Relaxed structures from a DFT study of N on O's site next to Sn on Ga's site in InGaZnO4 (P2/m); Ga and Zn ordered in rows, on the O site with 2 Ga and 2 Zn at a mean 2.03 Å

They can include metastable forms, forms that only their symmetry keeps from distorting, and reference structures, such as a clean host or a free molecule. Many lattices were held, and may come from another functional. Learned potentials proposed many of the starting structures, and made any amorphous part.

A supercell with the defect (23 Ga, 24 In, 1 N, 95 O, 1 Sn and 24 Zn atoms, charge +1, net moment 1 μB), relaxed in HSE06:
168
Lattice="-6.6269 -7.6318 8.5523 -6.6422 7.5823 -8.6074 -3.3892 -9.5682 -8.6349" pbc="T T T"
O -9.954 -2.037 -14.94
O -13.346 -5.8 -12.834
O -6.708 -5.778 -12.802
O -8.359 -2.92 -12.781
O -10.004 -5.772 -12.687
O -11.641 -2.911 -12.673
O -10.004 -0.075 -12.723
O -8.318 2.805 -12.641
In -11.68 -4.846 -11.693
In -8.355 -4.836 -11.675
In -10.006 -2.004 -11.601
In -6.686 -1.962 -11.647
In -8.311 0.909 -11.588
O -11.713 -6.761 -10.704
O -6.71 -3.888 -10.668
O -8.359 -6.735 -10.57
O -8.362 -1.028 -10.649
O -10.011 -3.902 -10.544
Zn -5.086 -6.705 -8.785
Zn -11.674 -6.743 -8.72
Zn -6.688 -3.862 -8.681
Zn -8.335 -1.009 -8.658
Ga -8.377 -6.738 -8.627
Ga -10.017 -3.893 -8.598
Ga -11.668 -1.033 -8.593
Ga -5.03 -1.002 -8.593
Ga -6.671 1.859 -8.575
O -13.403 -7.734 -8.46
O -6.754 -7.708 -8.449
O -8.4 -4.86 -8.409
O -10.054 -2.008 -8.421
O -6.712 3.742 -8.383
O -9.974 -7.661 -8.331
O -11.623 -4.811 -8.311
O -4.979 -4.814 -8.302
O -6.625 -1.927 -8.298
O -8.272 0.934 -8.298
O -13.382 -9.622 -6.482
O -6.75 -9.6 -6.457
O -14.931 -6.731 -6.465
O -8.411 -6.75 -6.466
O -10.036 -3.896 -6.462
O -11.683 -1.04 -6.47
O -9.958 -9.552 -6.367
O -11.593 -6.699 -6.362
O -3.407 -3.857 -6.432
O -13.243 -3.837 -6.358
O -5.05 -1.009 -6.435
O -6.698 1.842 -6.437
O -8.349 4.684 -6.432
N -5.095 -6.619 -6.27
O -6.627 -3.783 -6.335
O -8.268 -0.955 -6.346
O -9.912 1.891 -6.348
O -4.915 4.747 -6.304
Ga -14.935 -10.599 -6.164
Ga -8.35 -10.524 -6.167
Ga -9.994 -7.676 -6.157
Ga -11.636 -4.816 -6.158
Zn -11.668 -10.544 -6.1
Zn -13.255 -7.707 -6.062
Sn -3.346 -7.649 -6.132
Zn -8.328 -4.814 -6.067
Ga -5.026 -4.706 -6.079
Zn -9.976 -1.96 -6.068
Ga -6.656 -1.911 -6.128
Ga -8.298 0.924 -6.136
Zn -5.083 -10.559 -6.044
Zn -6.753 -7.682 -6.038
Zn -3.345 -1.917 -6.04
Zn -4.992 0.925 -6.045
Zn -6.641 3.773 -6.036
O -8.348 -10.52 -4.221
O -9.996 -7.676 -4.214
O -11.646 -4.822 -4.217
O -13.292 -1.964 -4.222
O -6.66 -1.935 -4.188
O -8.305 0.915 -4.198
O -9.994 -13.375 -4.134
O -11.646 -10.518 -4.113
O -13.299 -7.671 -4.084
O -6.638 -7.642 -4.051
O -8.297 -4.796 -4.081
O -5.01 -4.793 -4.146
O -9.947 -1.942 -4.088
O -3.321 -1.922 -4.054
O -11.592 0.909 -4.103
O -4.972 0.937 -4.061
In -11.669 -12.44 -3.141
In -8.354 -12.426 -3.13
In -10 -9.578 -3.099
In -6.685 -9.57 -3.073
In -11.641 -6.723 -3.092
In -8.336 -6.71 -3.079
In -13.29 -3.865 -3.1
In -9.977 -3.857 -3.091
In -6.671 -3.834 -3.055
In -11.622 -1.005 -3.102
In -8.31 -0.988 -3.075
In -4.995 -0.978 -3.061
In -1.676 -0.968 -3.062
In -9.953 1.86 -3.097
In -6.641 1.875 -3.059
In -3.329 1.881 -3.068
In -5.035 -6.688 -2.965
In -3.341 -3.825 -3.031
O -11.684 -14.374 -2.164
O -6.714 -11.495 -2.094
O -8.357 -8.63 -2.089
O -10.004 -5.771 -2.09
O -11.65 -2.915 -2.096
O -5.023 -2.89 -2.055
O -6.67 -0.041 -2.067
O -8.368 -14.343 -2.017
O -10.004 -11.493 -1.993
O -11.646 -8.628 -1.982
O -13.281 -5.761 -1.968
O -3.365 -5.748 -2.035
O -8.318 -2.89 -1.954
O -9.966 -0.038 -1.969
O -5.017 -8.613 -1.932
O -6.686 -5.737 -1.931
O -1.669 -2.862 -1.925
O -3.319 -0.019 -1.94
Ga -8.329 -14.321 -0.12
Ga -10.016 -11.496 -0.053
Zn -6.678 -11.469 -0.108
Zn -8.334 -8.621 -0.104
Zn -9.979 -5.761 -0.107
Zn -11.62 -2.912 -0.113
Zn -4.995 -2.875 -0.073
Zn -6.643 -0.027 -0.084
Ga -6.682 -5.75 0.01
Zn -3.342 -5.731 -0.045
Ga -8.326 -2.896 -0.014
Ga -1.682 -2.875 0.015
Ga -9.971 -0.047 -0.032
Ga -3.334 -0.024 -0.002
O -8.403 -12.468 0.162
O -10.051 -9.618 0.156
O -11.69 -6.753 0.165
O -5.066 -6.727 0.182
O -6.713 -3.866 0.199
O -8.364 -1.013 0.189
O -1.719 -0.987 0.226
O -9.962 -15.248 0.277
O -6.629 -9.538 0.292
O -8.278 -6.685 0.297
O -9.919 -3.826 0.287
O -3.285 -3.788 0.314
O -11.566 -0.969 0.287
O -4.932 -0.936 0.314
O -6.693 -5.767 2.143
O -8.345 -2.907 2.145
O -8.255 -8.577 2.243
O -9.903 -5.722 2.245
O -4.916 -2.834 2.269
Ga -6.642 -9.54 2.444
Ga -8.295 -6.696 2.43
Ga -9.93 -3.848 2.443
Zn -8.314 -12.36 2.538
Zn -4.984 -6.685 2.523
Zn -6.636 -3.823 2.516
Ga -3.311 -3.811 2.467
O -8.303 -6.702 4.372
In -6.633 -5.736 5.454
O -6.657 -7.635 6.495
Zn -6.627 -7.677 8.449
